Relaxed structures: P21/c TlAsS2(001) on F-43m NbFeSb(100)

1 cell of TlAsS2(001) on 4 of NbFeSb(100), with [100] along [001]; the film is strained by +4.1% and −3.2% in the plane and +0.4% along its normal. The learned potential PET-MAD placed the film on the substrate, for up to three pairs of terminations. DFT then relaxed up to 6 Å on each side of the interface, with the rest of the substrate held and the rest of the film rigid, and the same atoms of each slab alone.

The interface (16 As, 32 Fe, 32 Nb, 32 S, 32 Sb and 16 Tl atoms), relaxed in r2SCAN+rVV10:
160
Lattice="4.1792 4.1792 0 -8.3583 8.3583 0 0 0 60.48" pbc="T T F"
Fe 2.088 4.177 6.794
Fe -2.091 8.356 6.794
Sb -3.957 4.183 7.795
Sb -0.227 4.181 7.794
Sb -8.136 8.362 7.795
Sb -4.406 8.36 7.794
Nb 2.089 2.289 8.111
Nb 2.086 6.068 8.115
Nb -2.09 6.468 8.111
Nb -2.094 10.247 8.115
Fe -0.003 2.09 9.473
Fe -4.182 6.269 9.473
Fe 0 6.269 9.474
Fe -4.179 10.448 9.474
Nb -4.173 4.179 10.886
Nb -0.007 4.179 10.887
Nb -8.353 8.358 10.886
Nb -4.186 8.359 10.887
Sb 2.089 2.095 10.972
Sb -2.09 6.274 10.972
Sb 2.09 6.265 10.973
Sb -2.089 10.444 10.973
Fe -2.09 4.179 12.411
Fe 2.09 4.179 12.411
Fe -6.269 8.358 12.411
Fe -2.09 8.358 12.411
Sb 0 0 13.889
Nb -2.09 2.09 13.889
Nb 2.09 2.09 13.889
Sb -4.179 4.179 13.889
Sb 0 4.179 13.889
Nb -6.269 6.269 13.889
Nb -2.09 6.269 13.889
Sb -4.179 8.358 13.889
Fe 0 2.09 15.366
Fe -4.179 6.269 15.366
Fe 0 6.269 15.366
Fe -4.179 10.448 15.366
Nb 0 0 16.844
Sb -2.09 2.09 16.844
Sb 2.09 2.09 16.844
Nb -4.179 4.179 16.844
Nb 0 4.179 16.844
Sb -6.269 6.269 16.844
Sb -2.09 6.269 16.844
Nb -4.179 8.358 16.844
Fe -2.09 4.179 18.321
Fe 2.09 4.179 18.321
Fe -6.269 8.358 18.321
Fe -2.09 8.358 18.321
Sb 0 0 19.799
Nb -2.09 2.09 19.799
Nb 2.09 2.09 19.799
Sb -4.179 4.179 19.799
Sb 0 4.179 19.799
Nb -6.269 6.269 19.799
Nb -2.09 6.269 19.799
Sb -4.179 8.358 19.799
Fe 0 2.09 21.276
Fe -4.179 6.269 21.276
Fe 0 6.269 21.276
Fe -4.179 10.448 21.276
Nb 0 0 22.754
Sb -2.09 2.09 22.754
Sb 2.09 2.09 22.754
Nb -4.179 4.179 22.754
Nb 0 4.179 22.754
Sb -6.269 6.269 22.754
Sb -2.09 6.269 22.754
Nb -4.179 8.358 22.754
Fe -2.09 4.179 24.231
Fe 2.09 4.179 24.231
Fe -6.269 8.358 24.231
Fe -2.09 8.358 24.231
Sb -4.177 4.179 25.693
Sb -0.003 4.184 25.696
Nb -2.094 6.27 25.718
Nb 2.086 6.267 25.707
Sb -8.354 8.355 25.697
Sb -4.18 8.352 25.719
Nb -6.265 10.448 25.699
Nb -2.086 10.441 25.726
Fe -0.007 2.093 27.176
Fe -4.18 6.24 27.206
Fe -0.014 6.28 27.183
Fe -4.165 10.454 27.198
Nb 4.022 4.205 28.643
Nb -0.159 8.326 28.645
Sb -2.117 2.123 28.689
Nb 0.138 4.138 28.652
Sb -2.084 6.158 28.708
Sb -6.26 6.351 28.729
Nb -4.031 8.362 28.701
Sb -6.264 10.4 28.657
Fe -2.019 4.089 30.236
Fe -6.356 8.456 30.206
S 0.037 3.828 31.012
S -4.244 8.545 31.035
S -4.143 4.34 31.051
S -4.289 12.385 31.068
As 1.045 1.601 31.84
As 1.357 6.972 32.123
Tl -2.171 6.424 32.188
Tl -6.304 6.308 32.367
S -2.387 3.93 33.999
S 2.235 3.916 34.141
S -5.613 8.922 34.484
As -4.496 10.897 34.513
As -4.143 7.223 34.64
S -2.201 8.269 34.638
Tl -0.199 2.187 35.061
Tl -0.117 6.329 35.654
Tl -2.156 10.405 36.989
Tl 2.214 2.24 37.555
S -4.157 8.347 37.83
As -2.628 5.301 37.966
S -0.249 8.251 38.131
S -0.855 3.836 38.341
S -0.137 0.407 38.517
As 2.194 6.009 38.693
As -4.101 8.06 39.982
S -2.674 6.227 40.135
S -6.121 6.957 40.326
S 2 2.153 40.53
As -7.598 8.712 40.687
S 1.872 6.072 40.842
Tl -0.367 8.094 41.106
Tl -0.151 4.078 41.696
Tl -4.279 10.444 42.973
Tl -4.05 6.451 43.55
S -6.303 8.456 43.834
As -1.008 1.627 43.981
S 1.931 4.011 44.136
S -2.476 3.398 44.337
S -1.738 8.311 44.513
As -0.312 6.475 44.7
As -6.6 8.513 45.986
S -0.101 1.562 46.145
S -3.544 10.68 46.327
S -4.162 6.262 46.523
As -1.782 9.21 46.694
S -0.243 6.157 46.849
Tl 1.736 3.898 47.106
Tl -2.256 4.109 47.676
Tl -4.24 8.256 49.004
Tl -8.28 8.353 49.558
S -2.04 10.363 49.87
As -0.509 7.385 50.07
S -2.303 6.13 50.174
S 1.867 2.374 50.463
S 1.265 5.884 50.472
As 0.096 3.884 50.676
As -2.108 10.068 52.03
S -0.603 8.268 52.223
S -4.092 8.87 52.237
As -5.582 10.585 52.634
S -4.271 12.346 52.582
S -0.254 3.842 52.831
Tl -2.479 5.952 53.194
Tl 2.06 5.832 53.64

The strained slab of P21/c TlAsS2(001) alone (16 As, 32 S and 16 Tl atoms), relaxed in r2SCAN+rVV10:
64
Lattice="4.1792 4.1792 0 -8.3583 8.3583 0 0 0 35.84" pbc="T T F"
Tl -6.35 8.605 6.661
Tl -1.831 8.493 7.143
S -4.02 10.582 7.438
As 1.244 3.822 7.609
S -0.067 2.062 7.686
S -0.232 5.553 8.007
S -3.716 6.169 8.043
As -2.225 4.346 8.24
As -4.398 10.559 9.58
S 2.163 3.686 9.771
S -5.582 8.538 9.797
S -2.017 8.319 10.092
As -3.809 7.053 10.188
S -2.274 4.021 10.396
Tl -0.224 1.876 10.707
Tl -0.109 6.165 11.254
Tl -2.062 10.325 12.575
Tl -6.051 10.518 13.14
S -4.063 8.267 13.416
As -2.534 5.221 13.552
S -0.156 8.171 13.716
S -0.762 3.756 13.926
S -0.043 0.327 14.102
As 2.288 5.929 14.279
As -4.007 7.98 15.568
S -2.58 6.147 15.72
S -6.028 6.877 15.912
S -6.265 10.431 16.116
As -7.504 8.632 16.273
S 1.966 5.992 16.427
Tl -0.273 8.014 16.692
Tl -0.057 3.998 17.282
Tl -4.185 10.364 18.559
Tl -3.957 6.371 19.136
S -6.21 8.376 19.42
As -0.914 1.547 19.566
S 2.024 3.931 19.721
S -2.382 3.318 19.923
S -1.645 8.231 20.099
As -0.218 6.395 20.285
As -6.507 8.432 21.571
S -0.008 1.482 21.731
S -3.451 10.6 21.912
S -4.068 6.182 22.109
As -1.688 9.13 22.279
S -0.149 6.077 22.435
Tl 1.829 3.818 22.692
Tl -2.162 4.029 23.262
Tl -4.146 8.176 24.59
Tl -8.186 8.273 25.144
S -1.946 10.283 25.455
As -0.415 7.305 25.656
S -2.209 6.05 25.76
S 1.961 2.294 26.048
S 1.359 5.804 26.057
As 0.189 3.804 26.262
As -2.014 9.988 27.616
S -0.509 8.188 27.809
S -3.998 8.79 27.823
As -5.489 10.505 28.219
S -4.178 12.265 28.168
S -0.16 3.762 28.417
Tl -2.385 5.872 28.779
Tl 2.153 5.752 29.226
